Relaxed structures from a DFT study of these cases:
- Ru in place of one Ni atom 0.2 Å below the Al/Ni-terminated NiAl(110) surface
- Ru in place of one Ni atom 2.1 Å below the Al/Ni-terminated NiAl(110) surface
- Ru in place of one Ni atom 4.2 Å below the Al/Ni-terminated NiAl(110) surface

They can include metastable forms, forms that only their symmetry keeps from distorting, and reference structures, such as a clean host or a free molecule. Many lattices were held, and may come from another functional. Learned potentials proposed many of the starting structures, and made any amorphous part.

A slab (36 Al, 35 Ni and 1 Ru atoms), relaxed in rev-vdW-DF2 with the first 24 atoms held:
72
Lattice="8.6358 0 0 -2.8786 8.1419 0 0 0 23.7" pbc="T T F"
Ni 0 0 5.5
Al 6.237 0.678 5.5
Ni 3.838 1.357 5.5
Al 1.439 2.035 5.5
Ni -0.96 2.714 5.5
Al 5.277 3.392 5.5
Ni 2.879 4.071 5.5
Al 0.48 4.75 5.5
Ni -1.919 5.428 5.5
Al 4.318 6.106 5.5
Ni 1.919 6.785 5.5
Al -0.48 7.463 5.5
Al 4.318 0 7.535
Ni 1.919 0.678 7.535
Al -0.48 1.357 7.535
Ni 5.757 2.035 7.535
Al 3.358 2.714 7.535
Ni 0.959 3.392 7.535
Al -1.439 4.071 7.535
Ni 4.798 4.75 7.535
Al 2.399 5.428 7.535
Ni 0 6.106 7.535
Al -2.399 6.785 7.535
Ni 3.838 7.463 7.535
Al 6.238 0.676 9.569
Ni 3.838 1.357 9.565
Al 1.439 2.035 9.573
Ni -0.959 2.714 9.565
Al 5.277 3.395 9.569
Ni 2.876 4.072 9.563
Al 0.48 4.747 9.565
Ni 6.715 5.429 9.56
Al 4.318 6.106 9.573
Ni 1.921 6.784 9.56
Al -0.48 7.466 9.565
Ni -2.876 8.141 9.563
Ni 1.925 0.672 11.616
Al -0.478 1.355 11.594
Ni 5.758 2.035 11.602
Al 3.358 2.716 11.594
Ni 0.954 3.399 11.616
Al -1.438 4.075 11.599
Ni 4.806 4.752 11.616
Al 2.397 5.429 11.6
Ni 0 6.107 11.59
Al -2.397 6.784 11.6
Ni 3.83 7.461 11.616
Al 1.438 8.138 11.599
Ni 8.632 0.002 13.612
Al 6.235 0.68 13.637
Ni 3.842 1.363 13.614
Al 1.44 2.035 13.633
Ni 7.673 2.708 13.614
Al 5.28 3.391 13.638
Ni 2.882 4.069 13.612
Al 0.479 4.754 13.643
Ni 6.7 5.423 13.628
Al 4.318 6.106 13.647
Ni 1.936 6.79 13.628
Al -0.478 7.459 13.644
Ni 1.905 0.711 15.581
Ni 5.757 2.035 15.561
Ni 0.974 3.36 15.581
Ni 4.79 4.742 15.573
Ru 0 6.106 15.649
Ni 3.846 7.471 15.573
Al 4.329 0.028 15.796
Al 8.147 1.356 15.765
Al 3.367 2.715 15.765
Al 7.185 4.042 15.796
Al 2.428 5.417 15.799
Al 6.208 6.796 15.799

A slab (36 Al, 35 Ni and 1 Ru atoms), relaxed in rev-vdW-DF2 with the first 24 atoms held:
72
Lattice="8.6358 0 0 -2.8786 8.1419 0 0 0 23.7" pbc="T T F"
Ni 0 0 5.5
Al 6.237 0.678 5.5
Ni 3.838 1.357 5.5
Al 1.439 2.035 5.5
Ni -0.96 2.714 5.5
Al 5.277 3.392 5.5
Ni 2.879 4.071 5.5
Al 0.48 4.75 5.5
Ni -1.919 5.428 5.5
Al 4.318 6.106 5.5
Ni 1.919 6.785 5.5
Al -0.48 7.463 5.5
Al 4.318 0 7.535
Ni 1.919 0.678 7.535
Al -0.48 1.357 7.535
Ni 5.757 2.035 7.535
Al 3.358 2.714 7.535
Ni 0.959 3.392 7.535
Al -1.439 4.071 7.535
Ni 4.798 4.75 7.535
Al 2.399 5.428 7.535
Ni 0 6.106 7.535
Al -2.399 6.785 7.535
Ni 3.838 7.463 7.535
Ni 2.879 4.071 9.548
Ni 0 0 9.569
Al 6.24 0.682 9.565
Ni 3.838 1.356 9.562
Al 1.441 2.034 9.569
Ni -0.943 2.718 9.58
Al 5.281 3.389 9.568
Al 0.476 4.753 9.568
Ni 6.701 5.424 9.58
Al 4.316 6.108 9.568
Ni 1.919 6.786 9.562
Al -0.483 7.46 9.565
Al 4.318 0 11.596
Ni 1.913 0.663 11.606
Al -0.475 1.357 11.609
Ni 5.769 2.027 11.604
Al 3.364 2.697 11.583
Ni 0.955 3.392 11.608
Al -1.439 4.071 11.609
Ni 4.803 4.75 11.608
Al 2.394 5.445 11.583
Ni -0.011 6.115 11.604
Al 6.232 6.785 11.609
Ni 3.844 7.479 11.606
Ni 0 0 13.64
Ni 3.842 1.337 13.625
Ni 7.669 2.711 13.634
Ru 2.879 4.071 13.63
Ni -1.912 5.432 13.634
Ni 1.916 6.805 13.625
Al 6.242 0.681 13.655
Al 1.423 2.013 13.66
Al 5.306 3.385 13.657
Al 0.452 4.758 13.657
Al 4.334 6.129 13.66
Al -0.484 7.461 13.655
Ni 1.916 0.657 15.6
Ni 5.766 2.03 15.598
Ni 0.947 3.397 15.599
Ni 4.811 4.746 15.599
Ni -0.008 6.113 15.598
Ni 3.842 7.486 15.6
Al 4.318 0 15.787
Al -0.468 1.368 15.798
Al 3.363 2.688 15.789
Al -1.439 4.071 15.811
Al 2.395 5.455 15.789
Al 6.226 6.775 15.798

A slab (36 Al, 35 Ni and 1 Ru atoms), relaxed in rev-vdW-DF2 with the first 24 atoms held:
72
Lattice="8.6358 0 0 -2.8786 8.1419 0 0 0 23.7" pbc="T T F"
Ni 0 0 5.5
Al 6.237 0.678 5.5
Ni 3.838 1.357 5.5
Al 1.439 2.035 5.5
Ni -0.96 2.714 5.5
Al 5.277 3.392 5.5
Ni 2.879 4.071 5.5
Al 0.48 4.75 5.5
Ni -1.919 5.428 5.5
Al 4.318 6.106 5.5
Ni 1.919 6.785 5.5
Al -0.48 7.463 5.5
Al 4.318 0 7.535
Ni 1.919 0.678 7.535
Al -0.48 1.357 7.535
Ni 5.757 2.035 7.535
Al 3.358 2.714 7.535
Ni 0.959 3.392 7.535
Al -1.439 4.071 7.535
Ni 4.798 4.75 7.535
Al 2.399 5.428 7.535
Ni 0 6.106 7.535
Al -2.399 6.785 7.535
Ni 3.838 7.463 7.535
Ni 0.007 0.012 9.558
Al 6.237 0.678 9.572
Ni 3.831 1.345 9.558
Al 1.443 2.038 9.57
Ni -0.946 2.709 9.557
Al 5.286 3.369 9.554
Ni 2.886 4.073 9.574
Al 0.48 4.749 9.57
Ni 6.71 5.426 9.574
Al 4.31 6.13 9.554
Ni 1.906 6.79 9.557
Al -0.484 7.461 9.57
Al 4.315 0.002 11.606
Ni 1.919 0.679 11.615
Al -0.477 1.355 11.606
Ni 5.764 2.02 11.626
Al 3.346 2.686 11.613
Ni 0.946 3.384 11.609
Al -1.411 4.061 11.611
Ru 4.798 4.749 11.621
Al 2.371 5.438 11.611
Ni 0.013 6.115 11.609
Al -2.386 6.813 11.612
Ni 3.831 7.478 11.626
Ni 0 0.017 13.648
Ni 3.838 1.339 13.648
Ni -0.948 2.703 13.643
Ni 2.879 4.073 13.641
Al 0.48 4.749 13.647
Ni 6.716 5.425 13.641
Ni 1.908 6.796 13.643
Al 6.237 0.678 13.672
Al 1.447 2.037 13.651
Al 5.283 3.376 13.693
Al 4.312 6.123 13.693
Al -0.488 7.462 13.651
Ni 1.919 0.678 15.585
Ni 5.76 2.027 15.604
Ni 0.975 3.398 15.569
Ni 4.798 4.75 15.62
Ni -0.015 6.101 15.569
Ni 3.836 7.471 15.604
Al -0.474 1.363 15.79
Al 3.361 2.709 15.783
Al -1.433 4.063 15.779
Al 2.392 5.437 15.78
Al -2.401 6.79 15.783
Al 1.434 8.136 15.789
